Relaxed structures from a DFT study of interstitial O next to interstitial O in Al2O3 (R-3c)

They can include metastable forms and reference structures, such as a clean host or a free molecule. Learned potentials proposed many of the starting structures, and made any amorphous part.

A periodic cell (Al76O116, charge +2, net moment 2 μB), relaxed in HSE06:
192
Lattice="4.7529 10.9763 -4.3267 7.1293 -9.6043 -4.3267 -11.8822 -1.372 -4.3267" pbc="T T T"
O -0.727 -1.486 -11.888
O 1.647 0.116 -11.896
O -0.912 1.372 -11.902
Al -0.004 -0.004 -11.058
Al 0.001 -2.743 -10.568
Al -2.381 1.375 -10.581
Al 2.379 1.372 -10.588
O -1.663 2.874 -9.763
O 0.918 4.13 -9.764
O -1.664 5.394 -9.754
O -1.641 -5.371 -9.733
O -3.818 -4.121 -9.735
O 0.916 -4.117 -9.733
O -1.644 -2.851 -9.727
O 3.092 -2.859 -9.747
O -4.026 -1.259 -9.729
O 0.724 -1.25 -9.731
O 5.481 -1.256 -9.741
O -1.454 0.008 -9.732
O 3.298 0.007 -9.737
O -4.027 1.261 -9.733
O 0.735 1.267 -9.732
O 5.485 1.255 -9.746
O 3.095 2.848 -9.724
O -3.836 4.116 -9.738
Al -0.026 2.766 -8.975
Al -4.747 -5.487 -8.897
Al 0.003 -5.484 -8.892
Al -2.371 -1.371 -8.895
Al 2.381 -1.38 -8.938
Al 7.133 -1.358 -8.892
Al 4.77 2.742 -8.936
Al -4.746 2.752 -8.888
Al -2.377 6.868 -8.893
Al 2.379 4.171 -8.454
Al -4.756 -8.223 -8.404
Al -2.377 -4.115 -8.414
Al 2.368 -4.13 -8.424
Al -4.718 0.028 -8.407
Al -0.022 0.02 -8.42
Al 4.773 -0.04 -8.435
Al 9.51 -0.006 -8.395
Al -2.411 4.15 -8.441
Al -4.765 8.225 -8.392
O -0.922 -9.6 -7.572
O -3.104 -8.345 -7.575
O -0.731 -6.757 -7.573
O -5.482 -6.746 -7.578
O -3.297 -5.485 -7.583
O 1.453 -5.495 -7.575
O -5.472 -4.229 -7.572
O -0.734 -4.237 -7.57
O 4.02 -4.237 -7.575
O 1.619 -2.651 -7.588
O -3.096 -2.628 -7.57
O 6.407 -2.63 -7.573
O -0.911 -1.351 -7.551
O 3.832 -1.423 -7.611
O 8.585 -1.367 -7.56
O -3.091 -0.105 -7.57
O 1.687 -0.108 -7.591
O 6.401 -0.119 -7.565
O -5.473 1.489 -7.569
O 4.073 1.47 -7.599
O 8.786 1.481 -7.562
O -0.772 1.565 -7.623
O 6.229 2.729 -7.577
O -3.305 2.762 -7.583
O 1.389 2.808 -7.622
O -5.483 4.006 -7.569
O 4.039 4.011 -7.606
O 8.781 3.998 -7.577
O -0.754 4.123 -7.631
O -7.857 5.596 -7.565
O -3.117 5.618 -7.578
O 1.647 5.622 -7.585
O -5.682 6.859 -7.561
O -0.937 6.901 -7.577
O -3.115 8.136 -7.574
O -5.627 -1.359 -7.544
Al 2.398 1.478 -7.081
Al -2.385 -6.851 -6.751
Al -7.129 -6.862 -6.745
Al 2.38 -6.863 -6.734
Al -4.737 -2.759 -6.718
Al -0.034 -2.768 -6.726
Al 4.773 -2.766 -6.736
Al 9.513 -2.732 -6.726
Al 7.153 1.349 -6.73
Al -7.094 1.402 -6.704
Al -2.398 1.388 -6.739
Al -4.761 5.49 -6.733
Al 4.761 5.485 -6.725
Al 0.004 5.601 -6.74
Al -2.368 9.61 -6.739
Al -0.154 3.003 -6.378
Al 2.379 -9.6 -6.25
Al -4.765 -5.478 -6.261
Al 0.002 -5.506 -6.257
Al 4.746 -5.494 -6.251
Al 2.351 -1.522 -6.322
Al -2.397 -1.382 -6.256
Al 7.15 -1.387 -6.252
Al 4.86 2.761 -6.293
Al -2.395 6.871 -6.254
Al 2.385 6.876 -6.251
Al -7.108 -1.382 -6.189
Al -9.504 2.771 -6.211
Al -4.747 2.758 -6.246
Al 7.129 6.842 -6.245
O 0.484 0.81 -5.71
O 3.126 2.918 -5.657
O 3.107 -8.125 -5.406
O 0.927 -6.87 -5.417
O 5.676 -6.871 -5.413
O -1.654 -5.596 -5.42
O 3.109 -5.617 -5.411
O 7.852 -5.605 -5.403
O -8.782 -4.011 -5.398
O -4.029 -4.002 -5.412
O 0.731 -4.049 -5.401
O 5.49 -4.023 -5.415
O -1.456 -2.753 -5.406
O 3.312 -2.791 -5.419
O -6.199 -2.742 -5.395
O 0.741 -1.577 -5.379
O -8.787 -1.471 -5.421
O -4.029 -1.486 -5.404
O 5.526 -1.524 -5.389
O 3.36 -0.246 -5.406
O -6.396 0.118 -5.393
O -1.712 0.073 -5.359
O -8.588 1.364 -5.419
O -3.837 1.377 -5.409
O 5.664 1.368 -5.391
O -6.402 2.636 -5.408
O -1.701 2.669 -5.444
O -4.036 4.236 -5.409
O 5.499 4.234 -5.415
O 0.714 4.341 -5.434
O -1.47 5.511 -5.41
O 3.305 5.511 -5.406
O 5.482 6.745 -5.406
O 0.728 6.795 -5.418
O 3.096 8.339 -5.387
O 0.918 9.613 -5.398
O 2.666 0.932 -5.331
O 0.687 1.971 -5.161
Al 4.747 -8.236 -4.561
Al 2.391 -4.15 -4.563
Al -2.391 -4.107 -4.573
Al -4.745 0.003 -4.561
Al -2.398 4.135 -4.563
Al 4.747 8.218 -4.552
Al 4.927 -0.062 -4.481
Al -9.5 0.003 -4.537
Al 2.348 4.219 -4.541
Al -0.151 -0.256 -4.421
Al 2.388 -6.869 -4.093
Al 0.023 -2.852 -4.078
Al 4.762 -2.775 -4.08
Al -4.753 -2.725 -4.087
Al -7.118 1.373 -4.075
Al -2.393 1.372 -4.079
Al -0.022 5.511 -4.095
Al 4.763 5.491 -4.081
Al 2.36 1.359 -3.568
O 3.832 -4.13 -3.25
O -0.919 4.106 -3.262
O 3.827 4.109 -3.256
O 1.653 -5.394 -3.244
O -0.927 -4.146 -3.241
O -3.107 -2.854 -3.245
O 1.662 -2.885 -3.235
O -0.742 -1.374 -3.176
O -5.479 -1.251 -3.246
O 4.068 -1.282 -3.196
O 1.421 -0.073 -3.217
O -3.298 -0.004 -3.231
O -0.737 1.196 -3.221
O -5.475 1.264 -3.244
O 4.071 1.252 -3.21
O -3.1 2.853 -3.244
O 1.657 2.909 -3.195
O 1.639 5.395 -3.241
Al -2.411 -1.389 -2.372
Al 2.402 -1.436 -2.368
Al -0.047 2.745 -2.383
Al -0.017 -0.026 -1.836
O 0.925 -1.387 -1.055
O -1.656 -0.123 -1.059
O 0.749 1.477 -1.1

A periodic cell (Al76O116, charge +1, net moment 1 μB), relaxed in HSE06:
192
Lattice="4.7529 10.9763 -4.3267 7.1293 -9.6043 -4.3267 -11.8822 -1.372 -4.3267" pbc="T T T"
O -0.73 -1.482 -11.895
O 1.648 0.117 -11.901
O -0.921 1.373 -11.899
Al -0.001 -0.002 -11.063
Al 0 -2.745 -10.575
Al -2.381 1.373 -10.582
Al 2.381 1.376 -10.588
O 3.085 -2.867 -9.763
O 5.488 -1.257 -9.751
O 3.304 0.005 -9.752
O -1.664 2.878 -9.766
O 0.917 4.127 -9.757
O -1.664 5.394 -9.755
O -1.644 -5.373 -9.733
O -3.814 -4.122 -9.737
O 0.915 -4.121 -9.738
O -1.642 -2.852 -9.728
O -4.018 -1.258 -9.73
O 0.722 -1.257 -9.746
O -1.453 0.005 -9.735
O -4.018 1.269 -9.729
O 0.73 1.268 -9.747
O 5.481 1.256 -9.734
O 3.098 2.85 -9.723
O -3.839 4.123 -9.742
Al -0.023 2.758 -8.972
Al -4.747 -5.488 -8.899
Al 0 -5.488 -8.895
Al -2.367 -1.371 -8.895
Al 2.38 -1.376 -8.946
Al 7.129 -1.364 -8.893
Al 4.763 2.741 -8.895
Al -4.75 2.756 -8.892
Al -2.381 6.871 -8.901
Al -4.754 -8.225 -8.406
Al -2.376 -4.118 -8.417
Al 2.37 -4.134 -8.43
Al -4.714 0.032 -8.411
Al -0.006 0.019 -8.425
Al 4.761 -0.04 -8.428
Al 9.505 -0.001 -8.395
Al -2.407 4.148 -8.444
Al 2.382 4.154 -8.441
Al -4.759 8.231 -8.406
O 3.843 -1.472 -7.672
O -0.92 -9.598 -7.576
O -3.102 -8.341 -7.572
O -0.732 -6.755 -7.573
O -5.483 -6.748 -7.576
O -3.298 -5.485 -7.577
O 1.453 -5.5 -7.576
O 4.024 -4.252 -7.585
O -5.476 -4.232 -7.573
O -0.734 -4.239 -7.571
O 1.617 -2.661 -7.592
O -3.096 -2.63 -7.569
O 6.417 -2.639 -7.581
O -0.91 -1.351 -7.551
O 8.587 -1.368 -7.562
O -3.089 -0.105 -7.568
O 1.688 -0.11 -7.633
O 6.395 -0.123 -7.562
O -5.473 1.492 -7.568
O 4.054 1.468 -7.577
O 8.775 1.483 -7.563
O -0.78 1.568 -7.645
O 6.205 2.739 -7.559
O -3.305 2.764 -7.583
O 1.405 2.793 -7.604
O -5.482 4.01 -7.572
O 4.022 3.997 -7.58
O 8.775 3.999 -7.578
O -0.75 4.114 -7.629
O -7.855 5.603 -7.567
O -3.114 5.616 -7.585
O 1.646 5.619 -7.586
O -5.681 6.862 -7.572
O -0.935 6.897 -7.582
O -3.112 8.133 -7.577
O -5.624 -1.359 -7.544
Al 2.407 1.481 -6.946
Al -7.133 -6.862 -6.747
Al -2.383 -6.854 -6.743
Al 2.377 -6.869 -6.731
Al -4.741 -2.76 -6.72
Al -0.029 -2.77 -6.725
Al 4.78 -2.78 -6.75
Al 9.513 -2.739 -6.73
Al -7.11 1.391 -6.719
Al -2.396 1.39 -6.741
Al 7.128 1.365 -6.726
Al -4.759 5.493 -6.74
Al 4.757 5.474 -6.723
Al 0.004 5.593 -6.741
Al -2.374 9.61 -6.737
Al -0.133 2.99 -6.375
Al -4.765 -5.482 -6.262
Al 0 -5.515 -6.256
Al 4.747 -5.503 -6.255
Al 2.366 -1.529 -6.329
Al -2.395 -1.387 -6.253
Al 7.156 -1.385 -6.254
Al -2.393 6.87 -6.257
Al 2.387 6.874 -6.25
Al 2.371 -9.604 -6.247
Al -7.125 -1.378 -6.209
Al -9.507 2.765 -6.234
Al -4.753 2.755 -6.249
Al 4.766 2.76 -6.22
Al 7.128 6.861 -6.25
O 0.371 0.773 -5.739
O 3.542 -0.326 -5.572
O 3.101 -8.131 -5.404
O 0.922 -6.877 -5.411
O 5.672 -6.87 -5.413
O -1.655 -5.601 -5.416
O 3.107 -5.629 -5.413
O 7.853 -5.597 -5.399
O 0.729 -4.061 -5.401
O -8.782 -3.999 -5.409
O -4.032 -4.004 -5.412
O 5.493 -4.033 -5.421
O -1.46 -2.762 -5.408
O 3.312 -2.83 -5.437
O -6.205 -2.739 -5.404
O 0.744 -1.597 -5.375
O -8.783 -1.474 -5.413
O -4.032 -1.489 -5.404
O 5.547 -1.542 -5.388
O -6.401 0.115 -5.408
O 2.46 0.51 -5.395
O -8.582 1.37 -5.417
O -3.837 1.376 -5.411
O 5.695 1.376 -5.385
O -6.4 2.633 -5.407
O -1.684 2.657 -5.446
O 3.113 2.735 -5.418
O -4.032 4.23 -5.413
O 5.489 4.239 -5.404
O 0.721 4.326 -5.44
O -1.466 5.506 -5.417
O 3.31 5.52 -5.408
O 0.73 6.789 -5.423
O 5.483 6.753 -5.409
O 3.094 8.341 -5.388
O 0.916 9.61 -5.397
O -1.725 0.057 -5.34
O 0.764 1.91 -5.214
Al 4.744 -8.234 -4.562
Al 2.39 -4.16 -4.568
Al -2.392 -4.115 -4.571
Al -9.5 0.008 -4.555
Al -4.751 0.003 -4.564
Al -2.391 4.127 -4.568
Al 2.386 4.182 -4.583
Al 4.749 8.227 -4.56
Al 4.939 -0.05 -4.487
Al -0.118 -0.262 -4.387
Al 2.374 -6.877 -4.086
Al 0.024 -2.858 -4.081
Al 4.756 -2.773 -4.094
Al -4.755 -2.725 -4.089
Al -7.124 1.374 -4.084
Al -2.391 1.363 -4.077
Al -0.002 5.497 -4.097
Al 4.76 5.498 -4.08
Al 2.395 1.478 -3.872
O 3.832 -4.13 -3.254
O 4.054 1.245 -3.252
O -0.918 4.102 -3.266
O 1.652 5.395 -3.255
O 1.65 -5.39 -3.244
O -0.927 -4.15 -3.243
O -3.107 -2.854 -3.246
O 1.664 -2.873 -3.239
O -0.736 -1.381 -3.17
O -5.483 -1.251 -3.248
O 4.058 -1.274 -3.218
O -3.304 -0.007 -3.228
O 1.423 0.008 -3.208
O -0.745 1.206 -3.223
O -5.479 1.26 -3.247
O -3.103 2.844 -3.248
O 1.64 2.915 -3.184
O 3.836 4.126 -3.237
Al -2.406 -1.387 -2.37
Al 2.388 -1.385 -2.394
Al -0.03 2.742 -2.385
Al 0.001 0.003 -1.837
O 0.924 -1.375 -1.062
O -1.654 -0.119 -1.062
O 0.731 1.493 -1.068

A periodic cell (Al76O116), relaxed in HSE06:
192
Lattice="4.7529 10.9763 -4.3267 7.1293 -9.6043 -4.3267 -11.8822 -1.372 -4.3267" pbc="T T T"
O -0.729 -1.502 -11.883
O 1.653 0.099 -11.891
O -0.926 1.374 -11.888
Al 0 -0.012 -11.063
Al 0 -2.75 -10.565
Al -2.371 1.38 -10.578
Al 2.389 1.364 -10.597
O 3.31 -0.025 -9.778
O 0.725 1.243 -9.783
O 5.522 1.244 -9.809
O -1.651 2.883 -9.767
O 3.131 2.87 -9.815
O 0.919 4.154 -9.809
O -1.669 -5.36 -9.699
O -3.845 -4.093 -9.724
O 0.919 -4.122 -9.73
O -1.65 -2.852 -9.724
O 3.102 -2.863 -9.732
O -4.024 -1.264 -9.739
O 0.719 -1.272 -9.743
O 5.499 -1.275 -9.75
O -1.463 -0.009 -9.748
O -4.021 1.258 -9.735
O -3.835 4.11 -9.738
O -1.662 5.395 -9.746
Al 4.777 2.731 -9.011
Al 0.024 2.76 -9.001
Al -4.767 -5.463 -8.882
Al 0.002 -5.487 -8.893
Al -2.377 -1.367 -8.894
Al 2.372 -1.379 -8.911
Al 7.147 -1.373 -8.894
Al -4.748 2.742 -8.887
Al -2.375 6.863 -8.894
Al 4.794 -0.045 -8.479
Al 2.424 4.145 -8.476
Al -4.756 -8.215 -8.382
Al -2.373 -4.105 -8.399
Al 2.372 -4.108 -8.407
Al -4.759 0 -8.416
Al -0.021 0.022 -8.434
Al 9.516 -0.015 -8.398
Al -2.39 4.13 -8.437
Al -4.762 8.213 -8.38
O 4.114 1.451 -7.767
O 1.457 2.781 -7.816
O 1.667 -0.142 -7.656
O -0.807 1.536 -7.69
O 4.141 4.052 -7.737
O -0.912 -9.613 -7.579
O -3.1 -8.345 -7.572
O -5.496 -6.726 -7.566
O -0.719 -6.736 -7.584
O -3.303 -5.459 -7.578
O 1.463 -5.48 -7.577
O -5.489 -4.209 -7.575
O -0.718 -4.214 -7.567
O 4.02 -4.223 -7.569
O -3.099 -2.622 -7.569
O 1.649 -2.63 -7.56
O 6.381 -2.621 -7.57
O -5.675 -1.37 -7.584
O -0.917 -1.354 -7.563
O 3.836 -1.363 -7.58
O 8.582 -1.374 -7.565
O -3.109 -0.111 -7.572
O 6.42 -0.121 -7.589
O -5.491 1.484 -7.576
O 8.798 1.474 -7.569
O 6.303 2.715 -7.629
O -3.302 2.754 -7.577
O -5.481 3.997 -7.574
O 8.782 4.004 -7.578
O -0.738 4.089 -7.615
O -7.868 5.593 -7.558
O -3.107 5.598 -7.57
O 1.662 5.599 -7.584
O -5.674 6.835 -7.551
O -0.922 6.875 -7.577
O -3.1 8.105 -7.572
Al 2.462 1.364 -7.013
Al 2.386 -6.859 -6.754
Al -2.383 -6.846 -6.764
Al -2.36 9.6 -6.764
Al -7.133 -6.853 -6.744
Al -4.755 -2.73 -6.74
Al 0.005 -2.735 -6.726
Al 4.732 -2.731 -6.726
Al 9.496 -2.729 -6.7
Al 7.183 1.332 -6.741
Al -7.134 1.397 -6.707
Al -2.376 1.376 -6.747
Al -4.753 5.474 -6.724
Al 0.015 5.549 -6.737
Al 4.762 5.467 -6.744
Al 4.972 2.758 -6.406
Al -0.097 2.912 -6.4
Al 2.404 -9.607 -6.277
Al -4.765 -5.465 -6.264
Al 0.01 -5.485 -6.262
Al -2.378 -1.374 -6.257
Al 2.389 6.844 -6.251
Al -2.388 6.856 -6.255
Al 4.753 -5.473 -6.245
Al -7.124 -1.373 -6.231
Al 7.113 -1.375 -6.247
Al 2.374 -1.335 -6.238
Al -4.749 2.741 -6.248
Al 7.121 6.834 -6.247
Al -9.529 2.731 -6.14
O 3.259 2.679 -6.077
O 0.962 1.585 -6.037
O 0.963 -6.867 -5.463
O 3.136 -8.122 -5.434
O 5.659 -6.843 -5.38
O -1.648 -5.575 -5.44
O 3.114 -5.591 -5.415
O -8.782 -4.033 -5.395
O -4.029 -3.993 -5.414
O 0.735 -4.014 -5.397
O 5.471 -3.983 -5.409
O -6.207 -2.745 -5.413
O -1.45 -2.744 -5.404
O 3.286 -2.726 -5.405
O -8.765 -1.51 -5.365
O -4.021 -1.483 -5.42
O 0.724 -1.488 -5.381
O 5.463 -1.465 -5.411
O -6.386 0.114 -5.401
O -1.648 0.1 -5.392
O 3.071 0.167 -5.407
O -8.567 1.364 -5.359
O -3.816 1.371 -5.415
O 5.679 1.374 -5.435
O -6.385 2.633 -5.394
O -1.636 2.638 -5.425
O -4.027 4.226 -5.41
O 5.492 4.211 -5.427
O 0.702 4.261 -5.406
O -1.471 5.495 -5.403
O 3.284 5.462 -5.389
O 5.471 6.72 -5.402
O 0.728 6.754 -5.412
O 3.096 8.312 -5.389
O 0.925 9.596 -5.412
O 7.828 -5.576 -5.335
O 2.9 2.699 -4.78
O 0.802 1.259 -4.739
Al 4.761 -8.241 -4.562
Al -2.385 -4.111 -4.575
Al 2.391 -4.115 -4.564
Al -4.745 -0.002 -4.579
Al 4.722 0.02 -4.578
Al -2.39 4.109 -4.564
Al -9.503 -0.016 -4.546
Al 4.743 8.196 -4.54
Al -0.131 -0.181 -4.416
Al 2.269 4.275 -4.411
Al 2.409 -6.852 -4.122
Al 0.012 -2.815 -4.074
Al -4.748 -2.742 -4.101
Al 4.744 -2.726 -4.086
Al -7.116 1.367 -4.081
Al -2.375 1.366 -4.069
Al -0.068 5.504 -4.079
Al 4.745 5.474 -4.068
Al 2.341 1.289 -3.806
O 3.832 -4.111 -3.251
O -5.469 -1.271 -3.271
O -5.459 1.259 -3.263
O -3.104 2.86 -3.26
O 1.668 -5.39 -3.249
O -0.923 -4.143 -3.236
O -3.106 -2.869 -3.246
O 1.646 -2.885 -3.224
O -0.749 -1.359 -3.192
O 4.012 -1.264 -3.235
O -3.293 -0.024 -3.249
O 4.042 1.227 -3.16
O -0.937 4.107 -3.233
O 1.576 5.426 -3.2
O -0.833 1.188 -3.083
O 3.826 4.203 -3.122
O 1.438 -0.096 -3.05
O 1.614 2.875 -3.003
Al -2.395 -1.401 -2.375
Al 2.392 -1.435 -2.337
Al -0.051 2.719 -2.343
Al 0.004 -0.028 -1.809
O 0.913 -1.421 -1.01
O -1.654 -0.155 -1.033
O 0.706 1.468 -1.005

A periodic cell (Al76O116, charge +2, net moment 2 μB), relaxed in DD-r2SCAN (32.2% exact exchange):
192
Lattice="4.7188 10.8976 -4.2966 7.0782 -9.5354 -4.2966 -11.797 -1.3622 -4.2966" pbc="T T T"
O -0.723 -1.475 -11.808
O 1.634 0.114 -11.815
O -0.905 1.362 -11.819
Al -0.004 -0.005 -10.983
Al 0 -2.724 -10.497
Al -2.364 1.365 -10.509
Al 2.36 1.361 -10.519
O -1.63 -5.332 -9.663
O -3.793 -4.09 -9.666
O 0.908 -4.087 -9.666
O -1.633 -2.829 -9.659
O 3.069 -2.839 -9.68
O -3.999 -1.251 -9.663
O 0.717 -1.244 -9.666
O 5.441 -1.248 -9.674
O -1.446 0.007 -9.665
O 3.271 0.008 -9.667
O 5.445 1.247 -9.68
O -3.999 1.251 -9.667
O 0.73 1.258 -9.663
O 3.072 2.826 -9.656
O -1.651 2.852 -9.694
O -3.808 4.087 -9.671
O 0.911 4.098 -9.693
O -1.651 5.354 -9.686
Al 2.362 -1.373 -8.874
Al -0.026 2.744 -8.909
Al 4.736 2.723 -8.877
Al -4.714 -5.448 -8.834
Al 0.002 -5.445 -8.829
Al -2.358 -1.362 -8.832
Al 7.081 -1.347 -8.83
Al -4.711 2.733 -8.826
Al -2.361 6.818 -8.832
Al -2.361 -4.086 -8.355
Al 2.35 -4.101 -8.366
Al -4.688 0.026 -8.35
Al -0.027 0.016 -8.366
Al 4.74 -0.04 -8.378
Al -2.393 4.12 -8.383
Al 2.362 4.139 -8.394
Al -4.722 -8.165 -8.348
Al 9.441 -0.006 -8.339
Al -4.73 8.166 -8.338
O 3.804 -1.411 -7.557
O -0.765 1.55 -7.568
O 1.385 2.782 -7.561
O 4.011 3.982 -7.55
O -0.748 4.091 -7.577
O -0.915 -9.532 -7.52
O -3.083 -8.285 -7.523
O -5.443 -6.699 -7.524
O -0.727 -6.71 -7.52
O 1.442 -5.457 -7.523
O -3.274 -5.447 -7.529
O -5.434 -4.199 -7.519
O -0.73 -4.207 -7.518
O 3.991 -4.207 -7.523
O -3.076 -2.61 -7.518
O 1.607 -2.636 -7.534
O 6.357 -2.609 -7.521
O -5.592 -1.35 -7.495
O 8.523 -1.356 -7.508
O -0.907 -1.343 -7.5
O -3.072 -0.104 -7.519
O 1.667 -0.118 -7.543
O 6.354 -0.117 -7.513
O -5.437 1.478 -7.518
O 4.045 1.463 -7.548
O 8.724 1.469 -7.511
O -3.281 2.741 -7.531
O 6.189 2.709 -7.528
O -5.444 3.978 -7.518
O 8.719 3.97 -7.525
O -7.802 5.556 -7.513
O -3.095 5.576 -7.526
O 1.634 5.579 -7.531
O -5.641 6.81 -7.511
O -0.931 6.851 -7.525
O -3.094 8.078 -7.521
Al 2.379 1.443 -7.051
Al -7.078 -6.813 -6.697
Al -2.368 -6.803 -6.702
Al 2.363 -6.814 -6.688
Al -4.706 -2.738 -6.673
Al -0.034 -2.749 -6.679
Al 4.735 -2.745 -6.687
Al 9.443 -2.709 -6.675
Al 7.103 1.338 -6.684
Al -7.047 1.391 -6.658
Al -2.381 1.376 -6.691
Al 4.727 5.447 -6.678
Al -4.727 5.451 -6.686
Al 0.003 5.56 -6.692
Al -2.352 9.54 -6.692
Al 2.331 -1.512 -6.272
Al 4.836 2.743 -6.258
Al -0.151 2.981 -6.331
Al 2.361 -9.531 -6.21
Al 0 -5.467 -6.215
Al 4.712 -5.455 -6.209
Al -4.73 -5.439 -6.218
Al -7.059 -1.372 -6.152
Al -2.382 -1.373 -6.213
Al 7.096 -1.377 -6.208
Al -9.435 2.75 -6.164
Al -4.715 2.737 -6.205
Al -2.379 6.822 -6.213
Al 2.367 6.828 -6.21
Al 7.078 6.793 -6.203
O 0.489 0.81 -5.667
O 3.114 2.95 -5.615
O 3.085 -8.068 -5.37
O 0.92 -6.821 -5.381
O 5.635 -6.822 -5.377
O -1.643 -5.557 -5.381
O 3.086 -5.577 -5.374
O 7.796 -5.564 -5.365
O -8.72 -3.983 -5.362
O -4.001 -3.975 -5.374
O 0.725 -4.021 -5.364
O 5.451 -3.996 -5.377
O 3.287 -2.774 -5.382
O -6.157 -2.722 -5.359
O -1.449 -2.735 -5.37
O -8.726 -1.461 -5.385
O -4.002 -1.475 -5.369
O 5.485 -1.514 -5.352
O 3.318 -0.254 -5.357
O -6.351 0.116 -5.358
O -8.527 1.355 -5.38
O -3.812 1.367 -5.373
O 5.618 1.359 -5.357
O -6.357 2.617 -5.371
O -1.689 2.65 -5.407
O -4.008 4.204 -5.372
O 5.463 4.205 -5.38
O 0.707 4.312 -5.394
O -1.463 5.472 -5.373
O 3.278 5.476 -5.366
O 0.722 6.748 -5.38
O 5.442 6.698 -5.369
O 3.073 8.279 -5.35
O 0.909 9.544 -5.361
O 0.73 -1.566 -5.343
O -1.699 0.072 -5.326
O 2.674 0.955 -5.317
O 0.682 1.956 -5.121
Al 4.713 -8.177 -4.53
Al -2.375 -4.079 -4.541
Al 2.372 -4.121 -4.531
Al 4.88 -0.061 -4.457
Al -9.432 0.002 -4.508
Al -4.713 0.003 -4.53
Al -2.383 4.104 -4.532
Al 2.321 4.211 -4.491
Al 4.712 8.16 -4.521
Al -0.153 -0.255 -4.392
Al 2.372 -6.819 -4.068
Al 0.02 -2.831 -4.051
Al 4.727 -2.755 -4.052
Al -4.721 -2.706 -4.061
Al -2.377 1.362 -4.054
Al -0.029 5.475 -4.067
Al 4.73 5.454 -4.053
Al -7.068 1.363 -4.049
Al 2.34 1.347 -3.573
O 1.641 -5.356 -3.223
O -0.921 -4.117 -3.219
O 3.805 -4.101 -3.227
O 1.648 -2.864 -3.214
O -3.087 -2.834 -3.223
O -0.739 -1.365 -3.155
O 4.038 -1.275 -3.173
O -5.441 -1.243 -3.225
O 1.41 -0.072 -3.204
O -3.275 -0.004 -3.211
O -0.733 1.187 -3.201
O 4.036 1.245 -3.19
O -5.437 1.255 -3.223
O -3.079 2.832 -3.223
O 1.65 2.889 -3.177
O -0.913 4.076 -3.24
O 3.799 4.086 -3.23
O 1.62 5.363 -3.213
Al -2.395 -1.378 -2.356
Al 2.382 -1.425 -2.355
Al -0.044 2.725 -2.368
Al -0.018 -0.025 -1.828
O 0.917 -1.376 -1.052
O -1.644 -0.121 -1.053
O 0.744 1.466 -1.095
